Relaxed surfaces of La4Cu2Si3PdClH (R3m)

Miller indices refer to the conventional cell with roughly a = 4.2 Å, c = 49.2 Å. A slab's termination, or an adsorbate's site, needn't be the most stable one. Unless it was free, the lattice is the bulk crystal's, which may come from another functional.

A (0001) slab (1 Cl, 2 Cu, 1 H, 4 La, 1 Pd and 3 Si atoms, net moment 1 μB), relaxed in r2SCAN with the first 6 atoms held:
12
Lattice="4.2029 0 0 -2.1015 3.6398 0 0 0 30.3536" pbc="T T F"
Pd 0 2.427 11.958
Si 0 0 12.104
La 2.101 1.213 14.174
Cu 0 0 16.295
Si 0 2.427 16.356
La 2.101 1.213 18.399
Cl 0 0 8.057
La 2.101 1.213 9.722
H 0 2.427 9.967
Si 0 2.427 20.619
Cu 0 0 20.698
La 2.101 1.213 22.516

A (1 0 -1 10) slab (4 Cl, 8 Cu, 4 H, 16 La, 4 Pd and 12 Si atoms, net moment 3 μB), relaxed in r2SCAN with the first 19 atoms held:
48
Lattice="4.2029 0 0 0 20.6433 0 0 0 26.8587" pbc="T T F"
Si 2.101 13.702 11.259
La 0 11.229 11.556
Cu 0 19.232 11.74
La 2.101 16.803 12.005
Cu 2.101 4.264 12.117
Pd 0 14.297 12.326
La 0 1.717 12.467
Si 2.101 19.994 12.686
La 2.101 7.201 12.982
Si 0 4.907 13.149
H 0 12.392 13.71
Cl 2.101 10.236 13.777
Si 0 15.841 14.204
La 2.101 13.368 14.5
Cu 2.101 0.728 14.685
La 0 18.942 14.95
Cu 0 6.403 15.061
Pd 2.101 16.436 15.271
La 2.101 3.856 15.412
H 0 8.869 7.745
Cl 2.101 6.315 8.278
Si 0 11.664 8.558
La 2.101 9.261 8.668
Pd 2.101 12.463 9.148
Cu 2.101 17.231 9.122
La 0 14.768 9.157
Cu 0 2.042 9.595
La 2.101 20.31 9.588
Si 0 17.947 9.7
La 0 5.049 9.925
Si 2.101 2.779 10.213
Cl 0 8.07 10.788
H 2.101 10.166 10.837
Si 0 1.423 15.694
La 0 9.37 15.83
Si 2.101 7.062 16.084
Cl 0 12.564 16.682
Si 2.101 18.123 17.151
La 0 15.673 17.438
Cu 0 2.962 17.645
La 2.101 0.581 17.778
Cu 2.101 8.601 17.959
Pd 0 18.542 18.188
H 2.101 14.269 18.303
Si 2.101 3.781 18.404
La 0 6.062 18.352
La 2.101 11.486 18.714
Si 0 9.41 18.816

A (11-23) slab (5 Cl, 10 Cu, 5 H, 20 La, 5 Pd and 15 Si atoms, net moment 3.3 μB), relaxed in r2SCAN with the first 24 atoms held:
60
Lattice="7.2797 0 0 -1.2133 16.8332 0 0 0 25.8004" pbc="T T F"
Cl 1.213 7.393 10.932
H 3.64 9.163 11.155
La 6.066 9.485 11.195
Pd 3.64 11.499 11.449
Si 1.213 11.643 11.467
La 6.066 13.698 11.725
Cu 1.213 15.802 11.99
Si 3.64 15.862 11.998
La 0 1.056 12.253
Si 4.853 3.219 12.525
Cu 2.427 3.305 12.536
La 0 5.158 12.769
Cl 4.853 7.131 13.017
H 0 8.901 13.24
La 2.427 9.223 13.28
Pd 0 11.237 13.534
Si 4.853 11.381 13.552
La 2.427 13.435 13.81
Cu 4.853 15.54 14.075
Si 0 15.6 14.083
La 3.64 0.793 14.338
Si 1.213 2.957 14.61
Cu 6.066 3.042 14.621
La 3.64 4.896 14.854
Si 4.918 0.663 7.932
La 0.349 1.537 8.055
Cu 1.616 16.566 8.286
Si 4.965 3.169 8.383
H 1.599 11.872 8.351
Cu 2.656 3.646 8.571
La -0.199 5.332 8.603
Cl 5.028 7.552 8.959
La 2.711 9.917 9.189
Pd 0.099 11.711 9.286
Si 4.989 11.818 9.387
La 2.47 13.872 9.638
Si -0.033 16.09 9.913
Cu 4.847 16.325 9.87
La 3.554 1.336 10.527
Si 1.201 3.484 10.467
Cu 6.084 3.531 10.507
La 3.67 5.385 10.642
H 3.656 8.697 15.289
La 6.072 9.042 15.375
Cl 1.176 6.89 15.476
Si 1.236 11.104 15.639
Pd 3.701 11.033 15.68
La 6.108 13.118 15.856
Cu 1.418 15.252 15.945
Si 3.746 15.19 16.173
La 7.164 0.523 16.363
Cu 2.536 2.692 16.526
Si 4.867 2.665 16.648
La -0.156 4.463 16.889
Cl 4.991 6.663 17.019
La 2.726 8.945 17.429
Pd 0.161 10.742 17.798
Si 5.048 10.846 17.806
La 2.656 12.767 17.842
H 1.649 10.649 18.766

A (01-18) slab (4 Cl, 8 Cu, 4 H, 16 La, 4 Pd and 12 Si atoms, net moment 1.5 μB), relaxed in r2SCAN with the first 19 atoms held:
48
Lattice="4.2029 0 0 0 19.3171 0 0 0 28.1177" pbc="T T F"
Cu 0 5.921 11.918
La 2.101 8.349 11.926
Si 0 10.844 11.973
H 0 17.014 12.752
Si 2.101 0.468 12.959
La 0 2.868 12.951
Si 2.101 5.364 12.998
Pd 0 19.05 13.935
La 2.101 11.924 14.004
Cl 0 14.253 13.954
La 2.101 16.685 13.964
Cu 0 9.699 14.114
Cu 2.101 4.092 15.065
La 0 6.52 15.073
Si 2.101 9.015 15.12
H 2.101 15.186 15.899
La 2.101 1.039 16.097
Si 0 3.535 16.145
Si 0 17.956 16.106
Cu 0 12.909 8.018
Si 2.101 12.433 8.792
La 0 10.1 8.942
Cu 2.101 7.578 9.058
Si 0 7.13 9.832
La 2.101 4.583 9.862
H 2.101 19.076 9.91
Si 0 2.367 9.975
Pd 2.101 1.427 10.584
La 0 13.751 10.79
Cl 2.101 16.055 10.842
La 0 18.469 10.88
Cu 2.101 11.483 10.979
Cl 2.101 12.503 16.867
La 0 14.934 16.998
Cu 2.101 7.899 17.247
La 0 10.225 17.233
Pd 2.101 17.289 17.315
Cu 0 2.228 18.232
La 2.101 4.609 18.161
Si 0 7.246 18.321
H 0 12.322 18.751
Si 2.101 1.556 19.103
Si 2.101 15.767 19.242
La 0 18.56 19.255
La 2.101 12.781 19.787
La 2.101 8.451 20.091
Pd 0 15.183 20.153
Cl 0 10.491 21.008

A (0001) slab (1 Cl, 2 Cu, 1 H, 4 La, 1 Pd and 3 Si atoms, net moment 0.6 μB), relaxed in r2SCAN with the first 4 atoms held:
12
Lattice="4.2029 0 0 -2.1015 3.6398 0 0 0 30.5574" pbc="T T F"
La 0 2.427 12.39
Cu 2.101 1.213 14.511
Si 0 0 14.572
La 0 2.427 16.614
H 0 0 7.247
La 0 2.427 8.228
Si 2.101 1.213 10.198
Pd 0 0 10.274
Si 0 0 18.764
Cu 2.101 1.213 18.864
La 0 2.427 20.829
Cl 0 0 22.552

A (1 0 -1 10) slab (4 Cl, 8 Cu, 4 H, 16 La, 4 Pd and 12 Si atoms, net moment 2.8 μB), relaxed in r2SCAN with the first 19 atoms held:
48
Lattice="4.2029 0 0 0 20.6433 0 0 0 27.3523" pbc="T T F"
La 2.101 4.811 11.489
Cu 2.101 12.814 11.673
La 0 10.385 11.938
Cu 0 18.489 12.05
Pd 2.101 7.879 12.259
La 2.101 15.942 12.4
Si 0 13.576 12.619
La 0 0.783 12.915
Si 2.101 19.132 13.082
H 2.101 5.974 13.643
Cl 0 3.818 13.71
Si 2.101 9.423 14.137
La 0 6.95 14.434
Cu 0 14.953 14.618
La 2.101 12.524 14.883
Cu 2.101 20.628 14.994
Pd 0 10.018 15.204
La 0 18.081 15.345
Si 2.101 15.715 15.564
Cl 0 0.065 8.187
Si 2.101 5.086 8.375
La 0 3.024 8.688
Cu 0 10.773 9.041
Pd 0 6.026 9.103
La 2.101 8.251 9.095
La 0 13.868 9.524
Cu 2.101 16.266 9.527
Si 2.101 11.485 9.624
La 2.101 19.288 9.861
Si 0 17.03 10.115
Cl 2.101 1.643 10.733
H 0 3.758 10.838
Si 0 7.227 11.212
La 2.101 2.927 15.758
Si 0 0.636 16.027
Cl 2.101 6.075 16.595
Si 0 11.735 17.029
La 2.101 9.189 17.455
Cu 2.101 17.177 17.569
La 0 14.752 17.678
Cu 0 2.181 17.897
H 0 7.742 18.21
Pd 2.101 11.964 18.192
Si 0 17.983 18.332
La 2.101 20.27 18.29
La 0 5.058 18.678
Si 2.101 2.979 18.751
H 2.101 10.691 19.368

A (0 1 -1 11) slab (4 Cl, 8 Cu, 4 H, 16 La, 4 Pd and 12 Si atoms, net moment 1.8 μB), relaxed in r2SCAN with the first 24 atoms held:
48
Lattice="4.2029 0 0 2.1015 21.3789 0 0 0 25.6402" pbc="T T F"
H 2.101 5.562 10.663
Cu 4.203 19.505 10.934
Cu 2.101 13.819 11.049
La 4.203 0.343 11.152
Si 4.203 8.272 11.276
Cl 2.101 2.654 11.445
La 4.203 16.22 11.414
La 2.101 10.648 11.621
La 4.203 5.059 11.814
Si 2.101 18.68 11.828
Si 4.203 13.109 12.035
Pd 2.101 7.402 12.133
H 4.203 3.29 13.507
Cu 2.101 17.233 13.777
Cu 4.203 11.547 13.893
La 4.203 19.45 13.996
Si 2.101 6 14.12
Cl 4.203 0.382 14.289
La 2.101 13.947 14.258
La 4.203 8.375 14.464
La 2.101 2.786 14.657
Si 4.203 16.408 14.671
Si 2.101 10.837 14.878
Pd 4.203 5.129 14.977
H 4.203 8.061 8.146
Cu 4.203 0.469 8.406
La 2.101 2.515 8.462
Cl 4.203 4.888 8.464
Cu 4.203 15.964 8.474
Si 2.101 10.626 8.6
La 2.101 18.526 8.718
La 4.203 12.849 8.834
Si 4.203 20.841 8.921
La 2.101 7.299 9.033
Pd 4.203 9.596 9.072
Si 2.101 15.4 9.167
H 2.101 0.784 16.188
Cu 4.203 14.848 16.576
Cu 2.101 9.296 16.754
La 2.101 17.091 16.781
Si 4.203 3.589 16.891
La 4.203 0.662 17.209
La 4.203 11.717 17.168
La 2.101 6.201 17.26
Si 2.101 14.064 17.303
Cl 4.203 19.475 17.421
Si 4.203 8.537 17.511
Pd 2.101 2.993 17.852

A (11-29) slab (6 Cl, 12 Cu, 6 H, 24 La, 6 Pd and 18 Si atoms, net moment 1.9 μB), relaxed in r2SCAN with the first 29 atoms held:
72
Lattice="7.2797 0 0 -1.2133 17.8518 0 0 0 28.5761" pbc="T T F"
Cu 1.213 14.9 12.149
Si 3.64 14.957 12.17
La 3.64 3.627 12.386
Pd 0 10.101 12.584
Si 4.853 10.237 12.635
La 6.066 16.868 12.892
Cl 1.213 5.487 13.088
La 2.427 12.174 13.366
Cu 2.427 1.137 13.692
Si 4.853 1.056 13.662
H 3.64 7.156 13.718
La 6.066 7.46 13.833
Si 0 14.215 14.136
Cu 4.853 14.158 14.115
La 0 2.885 14.352
Pd 3.64 9.359 14.55
Si 1.213 9.495 14.601
La 2.427 16.126 14.858
Cl 4.853 4.745 15.054
La 6.066 11.432 15.332
Si 1.213 0.314 15.628
Cu 6.066 0.395 15.658
H 0 6.414 15.684
La 2.427 6.718 15.799
Cu 1.213 13.416 16.081
Si 3.64 13.473 16.103
La 3.64 2.143 16.318
Pd 0 8.617 16.516
Si 4.853 8.753 16.567
H 0.346 10.062 7.672
La 2.731 10.194 8.236
Pd -0.39 11.316 8.681
Si 4.809 12.582 8.853
Cl 1.02 6.897 9.349
H 3.866 8.52 9.424
La 2.115 13.762 9.443
Si 4.93 2.554 9.851
La 6.201 8.955 9.966
Cu 2.648 2.444 10.06
Cu 5.055 14.886 10.113
La 0 4.144 10.201
Si 0.011 15.789 10.336
Si 1.235 11.033 10.65
Pd 3.72 11.143 10.651
La 2.434 17.579 10.949
Cl 5.122 6.17 11.264
La 6.197 12.846 11.559
Si 1.176 1.822 11.767
Cu 6.087 1.824 11.766
La 2.516 8.241 11.804
H 0.091 8.206 11.928
La 6.071 15.384 16.785
Cl 1.178 3.994 17.049
La 2.458 10.631 17.332
Si 3.662 17.405 17.518
Cu 1.246 17.501 17.594
La 6.223 6.093 17.715
H 3.869 5.902 18.005
Cu 4.86 12.713 17.997
Si -0.034 12.676 18.063
La 0.023 1.394 18.203
Pd 3.414 7.586 18.237
Si 1.092 8.137 18.673
La 2.422 14.629 18.734
Cl 5.026 3.056 19.129
La 5.952 9.965 19.171
Cu 4.951 16.588 19.408
Si 0.025 16.721 19.551
Cu 1.462 12.001 19.775
La 3.82 0.341 20.089
Si 3.778 12.16 20.054
La 6.079 13.976 20.561
